Relaxed structures from a DFT study of the reaction O-H* + SiH3(NiPr2) → O-SiH3* + HNiPr2 (first ligand exchange) on amorphous SiO2 with 4.1 OH per nm²

They can include metastable forms and reference structures, such as a clean host or a free molecule. Learned potentials proposed many of the starting structures, and made any amorphous part.

A slab (H14O60Si30), relaxed in r2SCAN+rVV10 with the first 34 atoms held:
104
Lattice="12.0481 0 0 -0.1842 12.0409 0 0 0 27.5" pbc="T T F"
H 6.495 8.504 6
H 1.397 2.37 6.221
H 5.891 4.253 6.189
H 11.44 11.547 6.236
O 0.269 11.59 6.618
O 0.771 2.226 6.933
O 8.161 3.645 7.092
H 10.634 4.226 7.212
Si 6.606 3.958 7.436
Si 6.571 8.685 7.449
Si 0.771 0.764 7.654
O 7.192 10.182 7.744
H 2.94 4.14 7.884
Si 9.444 3.98 8.027
O 5.941 2.668 8.148
O 7.549 7.546 8.092
O 5.076 8.57 8.086
O 2.237 0.405 8.21
O 6.488 5.182 8.481
O 9.145 0.083 8.704
O 11.695 0.874 8.784
O 9.067 5.368 8.81
O 3.884 10.753 8.875
O 9.703 2.679 8.951
Si 7.654 6.183 8.968
Si 7.948 10.878 9
Si 3.326 0.06 9.346
Si 10.2 1.178 9.301
Si 4.285 9.267 9.312
O 8.806 9.659 9.647
O 2.968 8.441 9.835
O 6.863 11.426 10.101
O 5.329 9.28 10.562
O 2.308 11.819 10.685
Si 3.013 4.296 9.33
O 3.008 5.891 9.458
O 4.472 1.165 9.661
Si 5.363 2.517 9.669
O 4.386 3.751 9.987
O 1.811 3.584 10.153
O 7.314 6.423 10.531
Si 2.848 7.019 10.574
O 6.52 2.62 10.822
O 10.334 1.088 10.903
Si 9.203 9.468 11.213
O 1.408 6.783 11.28
O 11.73 3.266 11.538
O 10.689 9.987 11.498
O 4.138 7.025 11.571
Si 1.299 3.308 11.669
O 8.997 7.958 11.711
Si 7.106 11.482 11.702
O 9.038 3.178 11.763
Si 10.451 2.362 11.907
Si 4.959 8.398 11.91
Si 7.61 2.438 12.009
Si 7.652 7.08 11.962
Si 2.008 0.277 12.143
O 7.938 0.859 12.077
O 8.191 10.366 12.102
O 1.947 1.911 12.221
O 0.329 11.783 12.371
O 6.408 8 12.491
O 1.689 4.569 12.64
O 5.858 11.286 12.711
Si 1.171 6.119 12.751
O 3.964 9.251 12.85
Si 11.433 10.563 12.812
O 7.933 6.031 13.147
O 11.709 6.153 13.342
O 2.76 11.614 13.269
O 10.706 1.83 13.4
O 0.24 9.313 13.364
O 7.165 2.777 13.542
O 1.968 7.169 13.715
O 10.36 11.214 13.87
Si 3.358 10.264 13.96
Si 1.166 8.438 14.378
H 8.005 10.328 14.433
Si 5.954 11.234 14.358
Si 10.348 0.682 14.475
Si 8.258 6.417 14.71
O 9.701 7.168 14.734
Si 7.412 1.814 14.838
O 7.139 10.234 14.848
O 6.26 0.698 14.911
O 8.806 0.982 14.889
Si 11.197 6.572 14.858
O 2.28 9.486 14.89
O 4.57 10.67 14.936
H 7.023 8.263 15.167
O 7.112 7.323 15.378
O 0.144 7.746 15.424
O 8.49 5.068 15.574
O 11.337 0.758 15.747
H 7.823 4.372 15.677
O 11.246 5.293 15.843
H 10.361 4.932 16.007
O 7.28 2.764 16.141
H 11.509 1.61 16.153
Si 7.319 2.534 17.785
H 6.552 1.316 18.125
H 8.73 2.384 18.208
H 6.72 3.735 18.398
